Relaxed crystal structures

Sr2ZnSiS5 (P4/nmm), relaxed in r2SCAN:
{"group": "P4/nmm", "origin": 2, "cell": {"a": 8.535, "c": 6.593}, "sites": [["Sr", "4d", 0, 0, 0], ["Zn", "2c", 0.25, 0.25, 0.2989], ["Si", "2b", 0.75, 0.25, 0.5], ["S", "2c", 0.25, 0.25, 0.9408], ["S", "8i", 0.25, 0.5521, 0.3046]]}

Sr2ZnSiS5 (Pbca), relaxed in r2SCAN:
{"group": "Pbca", "cell": {"a": 12.666, "b": 11.748, "c": 11.446}, "sites": [["Sr", "8c", 0.2153, 0.752, 0.2522], ["Sr", "8c", 0.2304, 0.016, 0.9893], ["Zn", "8c", 1.0217, 0.0381, 0.2349], ["Si", "8c", 0.0328, 0.2365, 0.9483], ["S", "8c", 0.9462, 0.1432, 0.0762], ["S", "8c", 0.0639, 0.1405, 0.7949], ["S", "8c", 0.9402, 0.3821, 0.9032], ["S", "8c", 0.1893, 0.2727, 0.0055], ["S", "8c", 0.1972, 0.0103, 0.2441]]}

Sr2ZnSiS5 (Pbca), relaxed in r2SCAN:
{"group": "Pbca", "cell": {"a": 12.483, "b": 11.998, "c": 11.144}, "sites": [["Sr", "8c", 0.1867, 0.7559, 0.2462], ["Sr", "8c", 0.3038, -0.0245, 0.9993], ["Si", "8c", 0.0205, 0.0336, 0.2321], ["Zn", "8c", 0.058, 0.1967, 0.9448], ["S", "8c", 0.943, 0.1117, 0.0842], ["S", "8c", 0.0427, 0.1292, 0.7443], ["S", "8c", 0.9787, 0.3811, 0.8955], ["S", "8c", 0.2302, 0.2255, -0.0071], ["S", "8c", 0.1904, 0.0171, 0.2311]]}

Sr2ZnSiS5 (P21), relaxed in r2SCAN:
{"group": "P2_1", "cell": {"a": 6.647, "b": 6.556, "c": 40.307, "beta": 97.35}, "sites": [["Zn", "2a", 0.0998, 0.3916, 0.0208], ["S", "2a", 0.1072, 0.7571, 0.0263], ["Zn", "2a", 0.4423, 0.8825, 0.026], ["S", "2a", 0.428, 0.253, 0.0227], ["Zn", "2a", 0.6666, 0.43, 0.0571], ["S", "2a", 0.6351, 0.7545, 0.0722], ["Zn", "2a", 0.9525, 0.8934, 0.0713], ["S", "2a", 0.9606, 0.2522, 0.0663], ["Sr", "2a", 0.1846, 0.3636, 0.1301], ["S", "2a", 0.0858, 0.8307, 0.1308], ["S", "2a", 0.5488, 0.5891, 0.1562], ["S", "2a", 0.5414, 0.1058, 0.1516], ["Si", "2a", 0.3756, 0.8492, 0.1627], ["S", "2a", 0.0396, 0.3526, 0.1944], ["Sr", "2a", 0.8803, 0.8488, 0.1931], ["Sr", "2a", 0.5009, 0.3349, 0.2158], ["S", "2a", 0.3305, 0.8631, 0.2144], ["Si", "2a", 0.0186, 0.35, 0.2464], ["S", "2a", 0.8383, 0.6, 0.257], ["S", "2a", 0.8456, 0.0942, 0.2571], ["S", "2a", 0.3024, 0.3541, 0.2775], ["Sr", "2a", 0.1993, 0.8434, 0.2892], ["Sr", "2a", 0.7232, 0.3466, 0.3176], ["S", "2a", 0.6177, 0.8514, 0.3302], ["S", "2a", 0.077, 0.5971, 0.3503], ["S", "2a", 0.0804, 0.0982, 0.3499], ["Si", "2a", 0.9006, 0.8494, 0.3618], ["S", "2a", 0.5831, 0.3521, 0.3897], ["Sr", "2a", 0.4225, 0.8464, 0.3919], ["Sr", "2a", 0.0382, 0.3458, 0.4115], ["S", "2a", 0.8777, 0.8523, 0.4138], ["Si", "2a", 0.5603, 0.3494, 0.4417], ["S", "2a", 0.3808, 0.5987, 0.4535], ["S", "2a", 0.3836, 0.0973, 0.4533], ["S", "2a", 0.8427, 0.3511, 0.4734], ["Sr", "2a", 0.7374, 0.8469, 0.4863]]}

Sr2ZnSiS5 (Cc), relaxed in r2SCAN:
{"group": "Cc", "cell": {"a": 6.08, "b": 12.495, "c": 11.461, "beta": 89.53}, "sites": [["Zn", "4a", 0, 0.3512, 0.997], ["Si", "4a", 0.5045, 0.3188, 0.1802], ["S", "4a", 0.3725, 0.311, 0.0105], ["S", "4a", 0.8416, 0.2709, 0.1637], ["S", "4a", 0.3539, 0.2269, 0.3171], ["S", "4a", -0.0473, 0.5321, 0.992], ["S", "4a", 0.4783, 0.4824, 0.239], ["Sr", "4a", 0.4526, 0.425, 0.4946], ["Sr", "4a", -0.0295, 0.5006, 0.7437]]}

Sr2ZnSiS5 (P21), relaxed in r2SCAN:
{"group": "P2_1", "cell": {"a": 14.047, "b": 4.907, "c": 6.746, "beta": 65.62}, "sites": [["Zn", "2a", 0.0976, 0, 0.9658], ["S", "2a", 0.9675, 0.2473, 0.2486], ["S", "2a", 0.2466, 0.2547, 0.7284], ["S", "2a", 0.1756, 0.7378, 0.1528], ["Si", "2a", 0.2999, 0.5039, 0.9202], ["S", "2a", 0.3551, 0.2786, 0.1244], ["S", "2a", 0.4314, 0.7254, 0.714], ["Sr", "2a", 0.1273, 0.2614, 0.4557], ["Sr", "2a", 0.433, 0.7602, 0.2812]]}

Sr2ZnSiS5 (Pnma), relaxed in r2SCAN:
{"group": "Pnma", "cell": {"a": 12.542, "b": 8.087, "c": 8.33}, "sites": [["Sr", "8d", 0.1878, 0.0031, 0.0078], ["Zn", "4c", 0.0852, 0.25, 0.4596], ["Si", "4c", 0.4912, 0.25, 0.7423], ["S", "4c", 0.0005, 0.25, 0.0101], ["S", "4c", 0.2176, 0.25, 0.2872], ["S", "4c", 0.3242, 0.25, 0.7935], ["S", "8d", 0.0719, 0.0404, 0.6622]]}

Sr2ZnSiS5 (P21/c), relaxed in r2SCAN:
{"group": "P2_1/n", "cell": {"a": 8.124, "b": 12.292, "c": 8.587, "beta": 84.83}, "sites": [["Si", "4e", 0.7168, 0.4876, 0.2564], ["S", "4e", 0.4838, 0.5676, 0.3255], ["S", "4e", 0.8984, 0.5653, 0.3737], ["S", "4e", 0.7551, 0.5058, 0.0102], ["S", "4e", 0.7334, 0.3163, 0.2891], ["Zn", "4e", 0.2816, 0.4399, 0.3982], ["S", "4e", 0.2655, 0.28, 0.2789], ["Sr", "4e", 0.0015, 0.307, 0.0159], ["Sr", "4e", 0.0074, 0.1906, 0.5024]]}

Sr2ZnSiS5 (P21/c), relaxed in r2SCAN:
{"group": "P2_1/c", "cell": {"a": 6.233, "b": 11.907, "c": 11.406, "beta": 90.64}, "sites": [["Sr", "4e", 0.3914, 0.7555, 0.2529], ["Sr", "2b", 0.5, 0, 0], ["Sr", "2d", 0.5, 0, 0.5], ["Si", "4e", 0.0255, 0.0294, 0.239], ["Zn", "4e", 0.0962, 0.2267, 0.9508], ["S", "4e", 0.9016, 0.1182, 0.0899], ["S", "4e", 0.0933, 0.1369, 0.7617], ["S", "4e", 0.9058, 0.3931, 0.8948], ["S", "4e", 0.4461, 0.2511, 0.9964], ["S", "4e", 0.3673, 0.0189, 0.2469]]}

Sr2ZnSiS5 (P21/c), relaxed in r2SCAN:
{"group": "P2_1/c", "cell": {"a": 12.4, "b": 11.924, "c": 11.306, "beta": 90.75}, "sites": [["Sr", "4e", 0.194, 0.7567, 0.2501], ["Sr", "4e", 0.203, 0.4793, -0.0011], ["Sr", "4e", 0.2921, 0.98, 0.0007], ["Sr", "4e", 0.6891, 0.7537, 0.2564], ["Si", "4e", 0.018, 0.0333, 0.2323], ["Zn", "4e", 0.0548, 0.2017, 0.9449], ["S", "4e", 0.9422, 0.1136, 0.0846], ["S", "4e", 0.0426, 0.1316, 0.7478], ["S", "4e", 0.9739, 0.3837, 0.8936], ["S", "4e", 0.2294, 0.2306, 0.9913], ["S", "4e", 0.1888, 0.0191, 0.2333], ["Si", "4e", 0.5147, 0.0248, 0.2472], ["Zn", "4e", 0.5506, 0.2567, 0.9613], ["S", "4e", 0.4706, 0.1221, 0.0946], ["S", "4e", 0.5526, 0.1371, 0.7776], ["S", "4e", 0.4408, 0.4029, 0.8993], ["S", "4e", 0.7274, 0.2726, 1.0001], ["S", "4e", 0.6857, 0.0122, 0.2613]]}

Sr2ZnSiS5 (P21), relaxed in r2SCAN:
{"group": "P2_1", "cell": {"a": 6.869, "b": 6.63, "c": 20.498, "beta": 102.05}, "sites": [["Zn", "2a", 0.1221, 0.43, 0.0104], ["S", "2a", 0.1327, 0.7508, 0.0432], ["Zn", "2a", 0.431, 0.9102, 0.0477], ["S", "2a", 0.4143, 0.2596, 0.0302], ["Sr", "2a", 0.668, 0.3987, 0.1559], ["S", "2a", 0.5689, 0.8581, 0.1642], ["S", "2a", 0.0278, 0.6233, 0.215], ["S", "2a", 0.0184, 0.1326, 0.2032], ["Si", "2a", 0.8636, 0.8812, 0.2282], ["S", "2a", 0.5473, 0.3922, 0.2833], ["Sr", "2a", 0.3807, 0.874, 0.2819], ["Sr", "2a", 0.0052, 0.3591, 0.3302], ["S", "2a", 0.8325, 0.9041, 0.3293], ["Si", "2a", 0.5406, 0.3824, 0.3862], ["S", "2a", 0.364, 0.6249, 0.4078], ["S", "2a", 0.3779, 0.1266, 0.4063], ["S", "2a", 0.8293, 0.3914, 0.4503], ["Sr", "2a", 0.7285, 0.8681, 0.4721]]}

Sr2ZnSiS5 (Pbca), relaxed in r2SCAN+rVV10:
{"group": "Pbca", "cell": {"a": 12.37, "b": 11.922, "c": 11.095}, "sites": [["Sr", "8c", 0.1887, 0.7565, 0.2462], ["Sr", "8c", 0.3033, 0.9748, 0.9988], ["Si", "8c", 0.0193, 0.0331, 0.2327], ["Zn", "8c", 0.0566, 0.1964, 0.9445], ["S", "8c", 0.9405, 0.1103, 0.0836], ["S", "8c", 0.0437, 0.1308, 0.7418], ["S", "8c", 0.9775, 0.3806, 0.8964], ["S", "8c", 0.2299, 0.2243, 0.9932], ["S", "8c", 0.1906, 0.0173, 0.2307]]}

Sr2ZnSiS5 (P21/c), relaxed in r2SCAN:
{"group": "P2_1/c", "cell": {"a": 12.529, "b": 11.981, "c": 11.143, "beta": 90.62}, "sites": [["Sr", "4e", 0.195, 0.7521, 0.246], ["Sr", "4e", 0.2991, 0.9872, 0.9945], ["Si", "4e", 0.0212, 0.0357, 0.2332], ["Zn", "4e", 0.0536, 0.1934, 0.9425], ["S", "4e", 0.9403, 0.1118, 0.0838], ["S", "4e", 0.0305, 0.1309, 0.7426], ["S", "4e", 0.9757, 0.3791, 0.896], ["S", "4e", 0.224, 0.2241, 0.9926], ["S", "4e", 0.1917, 0.0228, 0.2337], ["Sr", "4e", 0.316, 0.2571, 0.2484], ["Sr", "4e", 0.1909, 0.4673, 1.0042], ["Zn", "4e", 0.4628, 0.5387, 0.2123], ["Si", "4e", 0.4502, 0.7117, 0.9372], ["S", "4e", 0.5525, 0.6269, 0.0604], ["S", "4e", 0.448, 0.6367, 0.7637], ["S", "4e", 0.5154, 0.876, 0.9065], ["S", "4e", 0.2889, 0.7272, 0.9929], ["S", "4e", 0.2877, 0.5085, 0.2357]]}

Sr2ZnSiS5 (P21/c), relaxed in r2SCAN:
{"group": "P2_1/c", "cell": {"a": 7.006, "b": 21.417, "c": 6.044, "beta": 107.25}, "sites": [["Sr", "4e", 0.0986, 0.1768, 0.1151], ["Sr", "4e", 0.3127, 0.0535, 0.6741], ["Zn", "4e", 0.4529, 0.7011, 0.6864], ["Si", "4e", 0.31, 0.615, 0.1366], ["S", "4e", 0.0842, 0.5628, 0.2108], ["S", "4e", 0.2165, 0.1891, 0.6675], ["S", "4e", 0.268, 0.6178, 0.7741], ["S", "4e", 0.2997, 0.7073, 0.2809], ["S", "4e", 0.4108, 0.0695, 0.2105]]}

Sr2ZnSiS5 (P21/c), relaxed in r2SCAN+rVV10:
{"group": "P2_1/c", "cell": {"a": 6.943, "b": 21.265, "c": 6.013, "beta": 107.28}, "sites": [["Sr", "4e", 0.1031, 0.1767, 0.1087], ["Sr", "4e", 0.3137, 0.053, 0.6702], ["Zn", "4e", 0.4482, 0.7003, 0.692], ["Si", "4e", 0.3055, 0.6144, 0.1423], ["S", "4e", 0.08, 0.5615, 0.2204], ["S", "4e", 0.2186, 0.1889, 0.6595], ["S", "4e", 0.2615, 0.6162, 0.7777], ["S", "4e", 0.2948, 0.7075, 0.2854], ["S", "4e", 0.4117, 0.069, 0.2053]]}
